Relaxed structures: Pm-3n Mo3Ge(100) on Fd-3m C(100)

1 cell of Mo3Ge(100) on 4 of C(100), with [001] along [011]; the film is strained by +2.1% and +2.1% in the plane and −0.8% along its normal. The learned potential PET-MAD placed the film on the substrate, for up to three pairs of terminations. DFT then relaxed up to 6 Å on each side of the interface, with the rest of the substrate held and the rest of the film rigid, and the same atoms of each slab alone.

The interface (64 C, 5 Ge, 8 H and 15 Mo atoms), relaxed in r2SCAN+rVV10:
92
Lattice="5.0329 0 0 0 5.0329 0 0 0 40.32" pbc="T T F"
H 2.271 1.26 7.081
H 4.787 1.26 7.081
H 2.271 3.776 7.081
H 4.787 3.776 7.081
H 1.155 1.256 7.846
H 3.671 1.256 7.846
H 1.155 3.772 7.846
H 3.671 3.772 7.846
C 0.148 1.259 8.098
C 2.665 1.259 8.098
C 0.148 3.776 8.098
C 2.665 3.776 8.098
C 2.511 0.001 8.933
C 5.028 0.001 8.933
C 2.511 2.517 8.933
C 5.028 2.517 8.933
C 1.256 0 9.832
C 3.773 0 9.832
C 1.256 2.517 9.832
C 3.773 2.517 9.832
C 1.259 1.258 10.715
C 3.775 1.258 10.715
C 1.259 3.775 10.715
C 3.775 3.775 10.715
C 0 1.258 11.603
C 2.516 1.258 11.603
C 0 3.774 11.603
C 2.516 3.774 11.603
C 0 0 12.489
C 2.517 0 12.489
C 0 2.517 12.489
C 2.517 2.517 12.489
C 1.258 0 13.378
C 3.775 0 13.378
C 1.258 2.517 13.378
C 3.775 2.517 13.378
C 1.258 1.258 14.268
C 3.775 1.258 14.268
C 1.258 3.775 14.268
C 3.775 3.775 14.268
C 0 1.258 15.158
C 2.517 1.258 15.158
C 0 3.775 15.158
C 2.517 3.775 15.158
C 0 0 16.048
C 2.517 0 16.048
C 0 2.517 16.048
C 2.517 2.517 16.048
C 1.258 0 16.937
C 3.775 0 16.937
C 1.258 2.517 16.937
C 3.775 2.517 16.937
C 1.248 1.254 17.827
C 3.784 1.253 17.828
C 1.246 3.779 17.826
C 3.782 3.78 17.827
C 2.516 1.253 18.668
C 2.514 3.782 18.667
C 0 1.252 18.772
C 5.03 3.781 18.77
C 2.516 0.001 19.535
C 2.517 2.517 19.489
C 0.001 -0.001 19.725
C 0.004 2.517 19.669
C 1.352 0 20.549
C 3.682 0 20.547
C 1.364 2.517 20.483
C 3.674 2.517 20.481
C 1.713 1.272 21.341
C 3.327 1.273 21.342
C 1.709 3.761 21.338
C 3.327 3.761 21.336
Mo 0.002 2.568 22.474
Mo 2.518 1.16 23.512
Mo 2.519 3.852 23.531
Ge 0.002 4.994 23.759
Mo 0.002 2.464 24.83
Ge 2.518 2.467 26.007
Mo 1.268 4.987 26.122
Mo 3.768 4.987 26.122
Mo 0.002 2.48 27.32
Mo 2.519 1.222 28.506
Mo 2.517 3.735 28.505
Ge 0.002 4.993 28.504
Mo 0.004 2.477 29.787
Ge 2.521 2.477 30.835
Mo 1.256 4.993 30.889
Mo 3.778 4.993 30.892
Mo 0.008 2.478 32.322
Mo 2.526 1.185 33.072
Mo 2.522 3.766 33.071
Ge 0.007 4.994 33.28

The strained slab of Pm-3n Mo3Ge(100) alone (5 Ge and 15 Mo atoms), relaxed in r2SCAN+rVV10:
20
Lattice="5.0329 0 0 0 5.0329 0 0 0 24" pbc="T T F"
Mo 0.007 2.46 6.648
Ge 5.032 4.976 7.522
Mo 2.516 1.19 7.769
Mo 2.516 3.731 7.769
Mo 0 2.46 8.928
Ge 2.517 2.46 10.14
Mo 1.254 4.977 10.106
Mo 3.779 4.976 10.106
Mo 0 2.46 11.397
Mo 2.518 1.204 12.56
Mo 2.515 3.717 12.559
Ge 0 4.976 12.558
Mo 0.003 2.46 13.841
Ge 2.519 2.46 14.889
Mo 1.254 4.975 14.943
Mo 3.776 4.975 14.946
Mo 0.006 2.461 16.376
Mo 2.524 1.168 17.126
Mo 2.521 3.749 17.125
Ge 0.005 4.976 17.334

The interface (64 C, 5 Ge, 8 H and 15 Mo atoms), relaxed in r2SCAN+rVV10:
92
Lattice="5.0329 0 0 0 5.0329 0 0 0 40.32" pbc="T T F"
H 2.271 1.26 6.824
H 4.787 1.26 6.824
H 2.271 3.776 6.824
H 4.787 3.776 6.824
H 1.155 1.256 7.59
H 3.671 1.256 7.59
H 1.155 3.772 7.59
H 3.671 3.772 7.59
C 0.148 1.259 7.842
C 2.665 1.259 7.842
C 0.148 3.776 7.842
C 2.665 3.776 7.842
C 2.511 0.001 8.677
C 5.028 0.001 8.677
C 2.511 2.517 8.677
C 5.028 2.517 8.677
C 1.256 0 9.576
C 3.773 0 9.576
C 1.256 2.517 9.576
C 3.773 2.517 9.576
C 1.259 1.258 10.459
C 3.775 1.258 10.459
C 1.259 3.775 10.459
C 3.775 3.775 10.459
C 0 1.258 11.347
C 2.516 1.258 11.347
C 0 3.774 11.347
C 2.516 3.774 11.347
C 0 0 12.233
C 2.517 0 12.233
C 0 2.517 12.233
C 2.517 2.517 12.233
C 1.258 0 13.122
C 3.775 0 13.122
C 1.258 2.517 13.122
C 3.775 2.517 13.122
C 1.258 1.258 14.012
C 3.775 1.258 14.012
C 1.258 3.775 14.012
C 3.775 3.775 14.012
C 0 1.258 14.902
C 2.517 1.258 14.902
C 0 3.775 14.902
C 2.517 3.775 14.902
C 0 0 15.791
C 2.517 0 15.791
C 0 2.517 15.791
C 2.517 2.517 15.791
C 1.258 0 16.681
C 3.775 0 16.681
C 1.258 2.517 16.681
C 3.775 2.517 16.681
C 1.263 1.258 17.569
C 3.771 1.258 17.572
C 1.264 3.775 17.568
C 3.767 3.775 17.57
C 0.004 1.257 18.442
C 0.004 3.774 18.425
C 2.513 1.259 18.484
C 2.51 3.775 18.5
C 0.003 2.543 19.296
C 0.003 5.005 19.296
C 2.511 0.027 19.399
C 2.512 2.491 19.4
C 3.822 2.526 20.245
C 3.822 5.025 20.245
C 1.202 2.519 20.282
C 1.202 5.03 20.281
C 4.21 1.259 21.023
C 0.794 1.258 21.111
C 1.224 3.775 21.101
C 3.824 3.776 21.093
Ge 3.44 1.257 22.834
Mo 2.41 3.774 22.927
Mo 4.916 3.775 22.95
Mo 1.038 1.257 23.647
Mo 3.673 2.526 25.206
Mo 3.672 5.022 25.206
Ge 1.159 3.773 25.252
Mo 1.145 1.256 26.347
Ge 3.663 1.258 27.611
Mo 2.402 3.773 27.61
Mo 4.923 3.775 27.61
Mo 1.146 1.259 28.794
Ge 1.147 3.776 30.008
Mo 3.663 0.029 30.084
Mo 3.663 2.488 30.08
Mo 1.149 1.26 31.264
Mo 2.413 3.784 32.376
Mo 4.913 3.782 32.38
Ge 3.66 1.268 32.826
Mo 1.139 1.229 33.535

The strained slab of Pm-3n Mo3Ge(100) alone (5 Ge and 15 Mo atoms), relaxed in r2SCAN+rVV10:
20
Lattice="5.0329 0 0 0 5.0329 0 0 0 24" pbc="T T F"
Ge 3.705 1.253 6.534
Mo 2.478 3.769 6.8
Mo 4.935 3.77 6.8
Mo 1.19 1.253 7.591
Mo 3.707 0.008 9.019
Mo 3.707 2.499 9.019
Ge 1.19 3.77 9.06
Mo 1.19 1.253 10.131
Ge 3.707 1.253 11.429
Mo 2.446 3.769 11.428
Mo 4.966 3.771 11.428
Mo 1.19 1.254 12.611
Ge 1.191 3.772 13.825
Mo 3.707 0.025 13.902
Mo 3.706 2.483 13.898
Mo 1.192 1.256 15.082
Mo 2.456 3.779 16.194
Mo 4.956 3.778 16.198
Ge 3.704 1.264 16.644
Mo 1.182 1.225 17.352
